Relaxed structures: Fm-3m Cu(111) on Pm-3m ScAl3(111)

16 cells of Cu(111) on 3 of ScAl3(111), with [1-10] along [1-21]; the film is strained by −1.0% and −1.0% in the plane and +0.7% along its normal. The learned potential PET-MAD placed the film on the substrate, for up to three pairs of terminations. DFT then relaxed up to 6 Å on each side of the interface, with the rest of the substrate held and the rest of the film rigid, and the same atoms of each slab alone.

The interface (Al45Cu96Sc15), relaxed in r2SCAN+rVV10:
156
Lattice="0 9.9926 0 -8.6538 -4.9963 0 0 0 35.84" pbc="T T F"
Al -7.195 -4.149 6.944
Al -5.771 -1.688 6.945
Al -7.231 0.847 6.946
Al -4.311 0.848 6.944
Al -1.462 0.847 6.946
Al -2.887 3.308 6.945
Al -4.347 5.843 6.946
Al -1.426 5.844 6.944
Al -0.002 8.304 6.945
Sc -2.889 -1.661 7.031
Sc -5.774 3.335 7.031
Sc -0.005 3.335 7.031
Al -7.203 -2.502 9.346
Al -4.34 -2.502 9.346
Al -2.888 0.013 9.344
Al -7.224 2.494 9.346
Al -4.318 2.494 9.346
Al -1.455 2.494 9.346
Al -5.772 5.01 9.344
Al -0.003 5.01 9.344
Al -1.434 7.49 9.346
Sc -5.772 0.001 9.408
Sc -0.003 0.001 9.408
Sc -2.888 4.997 9.408
Sc -5.769 -3.331 11.725
Al -7.212 -0.833 11.725
Al -4.327 -0.833 11.725
Al -1.442 -0.833 11.725
Al -5.769 1.665 11.725
Sc -2.885 1.665 11.725
Al 0 1.665 11.725
Al -7.212 4.164 11.725
Al -4.327 4.164 11.725
Al -1.442 4.164 11.725
Al -2.885 6.662 11.725
Sc 0 6.662 11.725
Al -7.202 -4.155 14.079
Sc -8.64 -1.663 14.081
Al -5.758 -1.675 14.085
Al -7.22 0.842 14.086
Al -4.325 0.831 14.065
Al -1.439 0.833 14.068
Sc -5.771 3.332 14.081
Al -2.881 3.334 14.065
Al -4.337 5.833 14.088
Al -1.429 5.827 14.085
Sc -2.877 8.317 14.084
Al -0.002 8.317 14.08
Sc -5.754 0.005 16.381
Sc -0.006 0.009 16.381
Al -2.88 0.059 16.396
Al -4.285 2.472 16.388
Al -1.483 2.473 16.391
Sc -2.884 4.985 16.386
Al -7.188 -2.434 16.499
Al -8.6 -0.025 16.502
Al -7.219 2.566 16.497
Al -5.824 4.976 16.497
Al -1.479 7.448 16.503
Al -4.279 7.458 16.506
Cu -2.897 1.711 18.414
Cu -7.245 -0.806 18.617
Cu -5.087 2.987 18.637
Cu -0.7 2.982 18.641
Cu -7.191 4.185 18.617
Cu -2.891 6.731 18.618
Cu -7.246 -3.394 18.695
Cu -5.135 -1.972 18.684
Cu -2.901 -0.828 18.655
Cu -7.204 1.608 18.688
Cu -4.963 5.49 18.68
Cu -0.822 5.501 18.675
Cu -0.648 8.024 18.682
Cu -4.973 0.521 18.777
Cu -0.823 0.518 18.77
Cu -2.897 4.105 18.794
Cu -6.521 -2.054 20.744
Cu -6.507 2.94 20.732
Cu -0.021 4.217 20.73
Cu -6.482 5.443 20.743
Cu -4.34 6.722 20.742
Cu -0.009 6.702 20.749
Cu -2.159 7.946 20.732
Cu -4.333 -0.804 20.772
Cu -6.493 0.427 20.753
Cu -2.218 0.459 20.759
Cu -4.316 1.738 20.762
Cu -0.009 1.717 20.773
Cu -2.159 2.913 20.763
Cu -8.65 4.225 20.751
Cu -4.353 4.202 20.776
Cu -2.199 5.457 20.753
Cu -7.947 -4.552 22.823
Cu -5.789 -3.31 22.822
Cu -7.954 -2.054 22.824
Cu -3.624 -2.064 22.824
Cu -5.793 -0.819 22.823
Cu -1.461 -0.81 22.809
Cu -7.956 0.436 22.817
Cu -3.634 0.44 22.831
Cu -5.79 1.686 22.811
Cu -1.46 1.682 22.83
Cu -7.954 2.94 22.816
Cu -3.621 2.945 22.832
Cu -5.794 4.185 22.823
Cu -1.464 4.186 22.81
Cu -3.632 5.438 22.823
Cu -1.465 6.681 22.815
Cu -7.241 -3.324 24.884
Cu -5.078 -2.075 24.884
Cu -7.241 -0.826 24.884
Cu -2.914 -0.826 24.884
Cu -5.078 0.423 24.884
Cu -0.751 0.423 24.884
Cu -7.241 1.672 24.884
Cu -2.914 1.672 24.884
Cu -5.078 2.921 24.884
Cu -0.751 2.921 24.884
Cu -7.241 4.171 24.884
Cu -2.914 4.171 24.884
Cu -5.078 5.42 24.884
Cu -0.751 5.42 24.884
Cu -2.914 6.669 24.884
Cu -0.751 7.918 24.884
Cu -6.525 -2.081 26.93
Cu -4.362 -0.832 26.93
Cu -6.525 0.417 26.93
Cu -2.198 0.417 26.93
Cu -4.362 1.666 26.93
Cu -0.035 1.666 26.93
Cu -6.525 2.915 26.93
Cu -2.198 2.915 26.93
Cu -4.362 4.164 26.93
Cu -0.035 4.165 26.93
Cu -6.525 5.414 26.93
Cu -2.198 5.414 26.93
Cu -4.362 6.663 26.93
Cu -0.035 6.663 26.93
Cu -2.198 7.912 26.93
Cu -0.035 9.161 26.93
Cu -7.967 -4.577 28.974
Cu -5.804 -3.328 28.974
Cu -7.967 -2.079 28.974
Cu -3.64 -2.079 28.974
Cu -5.804 -0.83 28.974
Cu -1.477 -0.83 28.974
Cu -7.967 0.419 28.974
Cu -3.64 0.419 28.974
Cu -5.804 1.668 28.974
Cu -1.477 1.668 28.974
Cu -7.967 2.917 28.974
Cu -3.64 2.917 28.974
Cu -5.804 4.166 28.974
Cu -1.477 4.166 28.974
Cu -3.64 5.415 28.974
Cu -1.477 6.664 28.974

The strained slab of Fm-3m Cu(111) alone (Cu96), relaxed in r2SCAN+rVV10:
96
Lattice="0 9.9926 0 -8.6538 -4.9963 0 0 0 24" pbc="T T F"
Cu -7.205 -3.27 6.857
Cu -5.041 -2.021 6.857
Cu -7.204 -0.772 6.857
Cu -2.878 -0.772 6.857
Cu -5.041 0.477 6.857
Cu -0.714 0.477 6.857
Cu -7.205 1.726 6.857
Cu -2.878 1.726 6.857
Cu -5.041 2.975 6.857
Cu -0.714 2.975 6.857
Cu -7.205 4.224 6.857
Cu -2.878 4.224 6.857
Cu -5.041 5.473 6.857
Cu -0.714 5.473 6.857
Cu -2.878 6.722 6.857
Cu -0.714 7.971 6.857
Cu -8.646 -3.268 8.903
Cu -6.483 -2.019 8.903
Cu -8.646 -0.769 8.903
Cu -4.319 -0.77 8.903
Cu -6.482 0.479 8.903
Cu -2.156 0.479 8.903
Cu -8.646 1.728 8.903
Cu -4.319 1.729 8.903
Cu -6.483 2.977 8.903
Cu -2.156 2.977 8.903
Cu -8.646 4.227 8.903
Cu -4.319 4.226 8.903
Cu -6.483 5.475 8.903
Cu -2.156 5.476 8.903
Cu -4.319 6.725 8.903
Cu -2.155 7.974 8.903
Cu -7.937 -4.535 10.964
Cu -5.774 -3.286 10.964
Cu -7.937 -2.037 10.964
Cu -3.61 -2.037 10.964
Cu -5.774 -0.788 10.964
Cu -1.447 -0.788 10.964
Cu -7.937 0.461 10.964
Cu -3.611 0.461 10.964
Cu -5.774 1.71 10.964
Cu -1.447 1.71 10.964
Cu -7.937 2.96 10.964
Cu -3.61 2.959 10.964
Cu -5.774 4.208 10.964
Cu -1.447 4.208 10.964
Cu -3.611 5.457 10.964
Cu -1.447 6.707 10.964
Cu -7.223 -3.296 13.022
Cu -5.06 -2.047 13.022
Cu -7.223 -0.798 13.022
Cu -2.896 -0.798 13.022
Cu -5.06 0.451 13.022
Cu -0.733 0.451 13.022
Cu -7.223 1.7 13.022
Cu -2.896 1.7 13.022
Cu -5.06 2.949 13.022
Cu -0.733 2.949 13.022
Cu -7.223 4.198 13.022
Cu -2.896 4.198 13.022
Cu -5.06 5.447 13.022
Cu -0.733 5.447 13.022
Cu -2.896 6.696 13.022
Cu -0.733 7.945 13.022
Cu -6.507 -2.053 15.068
Cu -4.344 -0.804 15.068
Cu -6.507 0.445 15.068
Cu -2.18 0.445 15.068
Cu -4.344 1.694 15.068
Cu -0.017 1.694 15.068
Cu -6.507 2.943 15.068
Cu -2.18 2.943 15.068
Cu -4.344 4.192 15.068
Cu -0.017 4.192 15.068
Cu -6.507 5.441 15.068
Cu -2.18 5.441 15.068
Cu -4.344 6.69 15.068
Cu -0.017 6.69 15.068
Cu -2.18 7.939 15.068
Cu -0.017 9.188 15.068
Cu -7.949 -4.55 17.112
Cu -5.785 -3.3 17.112
Cu -7.949 -2.051 17.112
Cu -3.622 -2.051 17.112
Cu -5.785 -0.802 17.112
Cu -1.459 -0.802 17.112
Cu -7.949 0.447 17.112
Cu -3.622 0.447 17.112
Cu -5.785 1.696 17.112
Cu -1.459 1.696 17.112
Cu -7.949 2.945 17.112
Cu -3.622 2.945 17.112
Cu -5.785 4.194 17.112
Cu -1.459 4.194 17.112
Cu -3.622 5.443 17.112
Cu -1.459 6.692 17.112
